Relaxed structures from a DFT study of the reaction OH* + aniline → NHPh* + H2O (surface group's replacement) on hydroxylated MgO(111), with 13.1 bridging OH per nm²

They can include metastable forms and reference structures, such as a clean host or a free molecule. Learned potentials proposed many of the starting structures, and made any amorphous part.

A slab (C6H29Mg36NO47), relaxed in r2SCAN+rVV10 with the first 36 atoms held:
119
Lattice="10.2758 0 0 -5.1379 8.8991 0 0 0 25" pbc="T T F"
H 0.854 1.482 6
H 5.992 1.482 6
H 3.423 2.966 6
H 8.561 2.966 6
H 0.854 4.449 6
H 5.992 4.449 6
H -1.714 5.932 6
H 3.423 5.932 6
H 0.854 7.415 6
H 5.992 7.415 6
H -1.714 8.898 6
H 3.424 8.898 6
O 0.855 1.48 6.954
O 5.993 1.48 6.954
O 3.424 2.963 6.954
O 8.562 2.963 6.954
O 0.855 4.446 6.954
O 5.993 4.446 6.954
O -1.714 5.929 6.954
O 3.424 5.929 6.954
O 0.855 7.412 6.954
O 5.993 7.412 6.954
O -1.714 8.896 6.954
O 3.424 8.896 6.954
Mg 2.567 1.48 8.016
Mg 7.705 1.48 8.016
Mg -0.002 2.963 8.016
Mg 5.136 2.963 8.016
Mg 2.567 4.446 8.016
Mg 7.705 4.446 8.016
Mg -0.002 5.93 8.016
Mg 5.136 5.93 8.016
Mg -2.57 7.413 8.016
Mg 2.567 7.413 8.016
Mg -0.002 8.896 8.016
Mg 5.136 8.896 8.016
O 4.282 1.481 9.234
O 9.417 1.48 9.232
O 1.713 2.967 9.235
O 6.847 2.962 9.234
O -0.859 4.446 9.228
O 4.279 4.448 9.237
O 1.712 5.932 9.239
O 6.845 5.93 9.235
O -0.857 7.413 9.232
O 4.277 7.413 9.239
O -3.426 8.896 9.228
O 1.714 8.89 9.241
Mg 3.425 0 10.446
Mg 8.562 -0.001 10.449
Mg 0.858 1.479 10.442
Mg 8.558 2.964 10.446
Mg 0.847 4.442 10.438
Mg -1.716 5.927 10.442
Mg -4.276 7.417 10.438
Mg 0.852 7.414 10.449
Mg 5.991 1.482 10.453
Mg 3.428 2.965 10.455
Mg 5.988 4.443 10.455
Mg 3.425 5.927 10.45
O 0.008 0 11.645
O 2.567 1.479 11.648
O -0.003 2.964 11.65
O 7.706 4.446 11.648
O -0.009 5.924 11.646
O -2.571 7.414 11.65
O 7.704 1.476 11.657
O 5.131 2.972 11.665
O 2.568 4.46 11.669
O 5.124 5.936 11.669
O 2.581 7.389 11.709
O 0.003 8.895 11.657
Mg 1.662 5.883 12.846
Mg 4.345 7.432 12.846
Mg 1.726 0.003 12.888
Mg 6.843 0.008 12.894
Mg 4.278 1.491 12.888
Mg 9.417 1.484 12.869
Mg 1.7 2.953 12.866
Mg 6.84 2.97 12.887
Mg -0.87 4.437 12.889
Mg 4.261 4.479 12.922
Mg -3.412 5.934 12.866
Mg -0.861 7.416 12.87
O 0.848 1.473 13.932
O 5.99 1.484 13.942
O 3.4 2.966 13.916
O 8.552 2.951 13.934
O 0.839 4.425 13.932
O 6.002 4.469 13.915
O -1.704 5.932 13.932
O -4.257 7.416 13.933
O 0.863 7.395 13.928
O -1.699 8.898 13.935
O 3.437 8.881 13.926
N 3.386 5.994 14.338
H 2.875 6.877 14.285
H 8.702 0.054 14.871
H 0.855 1.499 14.886
H 5.98 1.5 14.896
H -1.698 2.982 14.888
H 3.267 2.976 14.861
H 0.964 4.502 14.876
H 6.057 4.586 14.861
H -1.739 5.939 14.886
H 0.735 7.324 14.872
H 5.887 7.342 14.876
H -1.744 8.89 14.888
H 4.562 3.956 15.749
C 3.489 5.838 15.703
H 2.437 7.672 16.154
C 4.123 4.743 16.345
C 2.941 6.812 16.585
C 4.198 4.647 17.729
C 3.023 6.705 17.963
H 4.696 3.786 18.164
C 3.655 5.619 18.561
H 2.584 7.483 18.58
H 3.721 5.533 19.638
